Relaxed structures: Cmc21 HfGeTe4(010) on Fd-3m Si(100)

1 cell of HfGeTe4(010) on 3 of Si(100), with [100] along [011]; the film is strained by +4.4% and −3.5% in the plane and +0.0% along its normal. The learned potential PET-MAD placed the film on the substrate, for up to three pairs of terminations. DFT then relaxed up to 6 Å on each side of the interface, with the rest of the substrate held and the rest of the film rigid, and the same atoms of each slab alone.

The interface (6 Ge, 6 H, 6 Hf, 51 Si and 24 Te atoms), relaxed in r2SCAN+rVV10:
93
Lattice="3.8403 0 0 0 11.5209 0 0 0 61.44" pbc="T T F"
H 1.923 1.66 6.945
H 1.923 5.5 6.945
H 1.923 9.34 6.945
H 1.915 3.691 8.095
H 1.915 7.531 8.095
H 1.915 11.371 8.095
Si 1.92 2.223 8.318
Si 1.92 6.063 8.318
Si 1.92 9.904 8.318
Si 3.839 1.896 9.609
Si 3.839 5.736 9.609
Si 3.839 9.576 9.609
Si 0 3.818 10.966
Si 0 7.658 10.966
Si 0 11.498 10.966
Si 1.92 0.002 12.322
Si 1.92 3.842 12.322
Si 1.92 7.683 12.322
Si 1.92 1.92 13.677
Si 1.92 5.76 13.677
Si 1.92 9.601 13.677
Si 0 1.92 15.034
Si 0 5.76 15.034
Si 0 9.601 15.034
Si 0 0 16.392
Si 0 3.84 16.392
Si 0 7.681 16.392
Si 1.92 0 17.75
Si 1.92 3.84 17.75
Si 1.92 7.681 17.75
Si 1.92 1.92 19.108
Si 1.92 5.76 19.108
Si 1.92 9.601 19.108
Si 0 1.92 20.465
Si 0 5.76 20.465
Si 0 9.601 20.465
Si 0 0 21.823
Si 0 3.84 21.823
Si 0 7.681 21.823
Si 1.92 0 23.181
Si 1.92 3.84 23.181
Si 1.92 7.681 23.181
Si 1.92 1.92 24.538
Si 1.92 5.76 24.538
Si 1.92 9.601 24.538
Si 0.001 1.967 25.911
Si 3.838 5.719 25.904
Si 0.001 9.6 25.897
Si 3.829 0.023 27.218
Si 3.813 7.652 27.227
Si 0.003 3.851 27.363
Si 1.906 0.122 28.57
Si 1.888 7.515 28.58
Si 1.924 3.805 28.773
Si 1.871 9.564 29.673
Si 2.68 1.895 29.958
Si 1.838 5.79 30.174
Te 3.775 10.246 31.287
Te 3.703 6.497 32.011
Te 1.765 1.259 32.496
Hf 1.808 8.737 33.009
Te 1.769 4.197 34.317
Ge 3.674 1.204 34.357
Te 3.708 9.928 34.871
Ge 1.773 6.769 35.038
Hf 3.687 3.311 36.305
Te 3.692 6.389 36.858
Te 1.767 1.211 37.152
Te 1.772 3.623 38.467
Te 1.769 9.379 39.096
Te 1.772 6.968 40.41
Te 3.689 0.636 40.708
Hf 3.691 9.079 41.289
Te 3.691 4.219 42.359
Ge 1.768 1.073 42.496
Ge 3.691 6.83 43.169
Te 1.772 9.979 43.305
Hf 1.772 3.317 44.373
Te 1.772 6.389 44.956
Te 3.688 1.211 45.25
Te 3.693 3.623 46.565
Te 3.689 9.379 47.194
Te 3.692 6.968 48.508
Te 1.768 0.636 48.806
Hf 1.77 9.079 49.387
Te 1.774 4.234 50.397
Ge 3.688 1.08 50.585
Ge 1.772 6.851 51.244
Te 3.691 9.99 51.406
Hf 3.695 3.308 52.41
Te 3.692 6.405 53.029
Te 1.773 1.239 53.354
Te 1.777 3.705 54.568

The strained slab of Cmc21 HfGeTe4(010) alone (6 Ge, 6 Hf and 24 Te atoms), relaxed in r2SCAN+rVV10:
36
Lattice="3.8403 0 0 0 11.5209 0 0 0 38.4" pbc="T T F"
Te 3.731 9.33 7.438
Te 3.731 6.877 8.65
Te 1.81 0.488 8.986
Hf 1.811 8.935 9.601
Te 1.81 4.079 10.623
Ge 3.729 0.951 10.768
Ge 1.811 6.704 11.444
Te 3.731 9.853 11.615
Hf 3.729 3.17 12.64
Te 3.731 6.255 13.226
Te 1.806 1.077 13.52
Te 1.812 3.489 14.834
Te 1.808 9.246 15.464
Te 1.811 6.834 16.777
Te 3.728 0.503 17.076
Hf 3.73 8.945 17.656
Te 3.73 4.086 18.727
Ge 1.807 0.939 18.864
Ge 3.73 6.696 19.537
Te 1.811 9.846 19.672
Hf 1.811 3.183 20.74
Te 1.811 6.255 21.324
Te 3.727 1.077 21.618
Te 3.732 3.489 22.932
Te 3.728 9.246 23.562
Te 3.731 6.834 24.876
Te 1.808 0.503 25.174
Hf 1.81 8.945 25.755
Te 1.813 4.101 26.765
Ge 3.727 0.946 26.953
Ge 1.812 6.718 27.611
Te 3.73 9.857 27.773
Hf 3.734 3.175 28.778
Te 3.731 6.272 29.396
Te 1.812 1.105 29.721
Te 1.816 3.571 30.935
